Relaxed structures: VW4Si3

Films of VW4Si3 were cut with (100) or (101) faces. Each has the bulk's composition, and bare surfaces. Indices refer to the conventional cell of the ordered crystal (I4/mcm). The in-plane lattice was held at the bulk's, and all atoms relaxed.

VW4Si3 (I4/mcm), relaxed in r2SCAN+SOC:
{"group": "I4/mcm", "cell": {"a": 9.606, "c": 4.819}, "sites": [["Si", "4a", 0, 0, 0.25], ["Si", "8h", 0.1627, 0.3373, 0.5], ["V", "4b", 0, 0.5, 0.25], ["W", "16k", 0.0775, 0.2251, 0]]}

The (100) surface of VW4Si3 (I4/mcm), 9.6 Å film, relaxed in r2SCAN:
32
Lattice="9.6084 0 0 0 4.8201 0 0 0 22.1213" pbc="T T F"
W 4.099 0 6.683
W 5.51 2.41 6.683
Si 1.637 0 7.104
Si 7.972 2.41 7.104
W 6.982 0 7.897
W 2.627 2.41 7.897
V 0 1.205 8.624
V 0 3.615 8.624
Si 4.804 1.205 8.68
Si 4.804 3.615 8.68
W 2.663 0 9.465
W 6.945 2.41 9.465
Si 8.042 0 10.185
Si 1.566 2.41 10.185
W 5.539 0 10.81
W 4.069 2.41 10.81
W 0.735 0 11.311
W 8.873 2.41 11.311
Si 3.238 0 11.937
Si 6.37 2.41 11.937
W 7.467 0 12.656
W 2.141 2.41 12.656
Si 0 1.205 13.441
Si 0 3.615 13.441
V 4.804 1.205 13.497
V 4.804 3.615 13.497
W 2.178 0 14.225
W 7.431 2.41 14.225
Si 6.441 0 15.017
Si 3.167 2.41 15.017
W 8.903 0 15.439
W 0.705 2.41 15.439

The (100) surface of VW4Si3 (I4/mcm), 9.6 Å film, relaxed in PBEsol:
32
Lattice="9.5872 0 0 0 4.8038 0 0 0 22.1213" pbc="T T F"
W 4.088 0 6.697
W 5.499 2.402 6.697
Si 1.623 0 7.11
Si 7.965 2.402 7.11
W 6.966 0 7.896
W 2.621 2.402 7.896
V 0 1.201 8.638
V 0 3.603 8.638
Si 4.794 1.201 8.692
Si 4.794 3.603 8.692
W 2.65 0 9.463
W 6.937 2.402 9.463
Si 8.021 0 10.188
Si 1.566 2.402 10.188
W 5.525 0 10.816
W 4.062 2.402 10.816
W 0.732 0 11.305
W 8.855 2.402 11.305
Si 3.227 0 11.933
Si 6.36 2.402 11.933
W 7.444 0 12.658
W 2.144 2.402 12.658
Si 0 1.201 13.429
Si 0 3.603 13.429
V 4.794 1.201 13.483
V 4.794 3.603 13.483
W 2.172 0 14.225
W 7.415 2.402 14.225
Si 6.416 0 15.012
Si 3.171 2.402 15.012
W 8.882 0 15.424
W 0.706 2.402 15.424

The (100) surface of VW4Si3 (I4/mcm), 9.6 Å film, relaxed in r2SCAN+SOC:
32
Lattice="9.6061 0 0 0 4.8185 0 0 0 22.1213" pbc="T T F"
W 4.097 0 6.684
W 5.509 2.409 6.684
Si 1.634 0 7.102
Si 7.972 2.409 7.102
W 6.979 0 7.896
W 2.628 2.409 7.896
V 0 1.205 8.625
V 0 3.614 8.625
Si 4.803 1.205 8.682
Si 4.803 3.614 8.682
W 2.664 0 9.463
W 6.942 2.409 9.463
Si 8.043 0 10.186
Si 1.564 2.409 10.186
W 5.541 0 10.807
W 4.065 2.409 10.807
W 0.738 0 11.314
W 8.868 2.409 11.314
Si 3.24 0 11.936
Si 6.367 2.409 11.936
W 7.467 0 12.659
W 2.139 2.409 12.659
Si 0 1.205 13.44
Si 0 3.614 13.44
V 4.803 1.205 13.496
V 4.803 3.614 13.496
W 2.175 0 14.225
W 7.431 2.409 14.225
Si 6.437 0 15.02
Si 3.169 2.409 15.02
W 8.9 0 15.438
W 0.706 2.409 15.438

The (101) surface of VW4Si3 (I4/mcm), 10.7 Å film, relaxed in r2SCAN+SOC:
40
Lattice="7.2071 -0.0008 0 -0.8046 7.1621 0 0 0 23.072" pbc="T T F"
W 5.333 5.26 6.837
Si 0.512 6.06 6.875
Si 1.954 2.552 6.955
V 4.465 2.696 7.204
W 7.071 1.016 7.322
Si 4.728 0.095 7.423
W 2.733 4.926 7.505
W -0.139 3.692 7.966
W 2.516 0.576 8.551
Si 4.808 4.211 9.127
W 6.058 6.411 9.223
V 5.195 1.757 9.332
Si 1.181 5.386 9.363
W 2.548 3.165 9.527
Si 0.495 1.648 9.77
W 3.539 6.205 10.134
W -0.313 3.835 10.77
Si 3.513 1.202 11.139
W 0.653 6.871 11.385
V 6.012 1.062 11.536
Si 2.025 4.665 11.536
W 4.371 3.547 11.687
Si 5.625 5.756 11.933
W 1.461 2.248 12.302
W 3.387 6.341 12.938
Si 6.405 2.807 13.302
W 0.477 5.017 13.545
V 6.794 0.328 13.74
Si 2.836 3.906 13.709
W 4.116 1.705 13.849
Si 2.068 0.217 13.945
W 5.114 4.696 14.521
W 1.3 2.406 15.106
W 2.206 5.397 15.567
Si 4.39 6.84 15.649
W 5.849 2.11 15.75
V -0.204 6.869 15.868
Si -0.066 4.359 16.117
W 3.052 0.856 16.235
Si 3.581 3.316 16.197
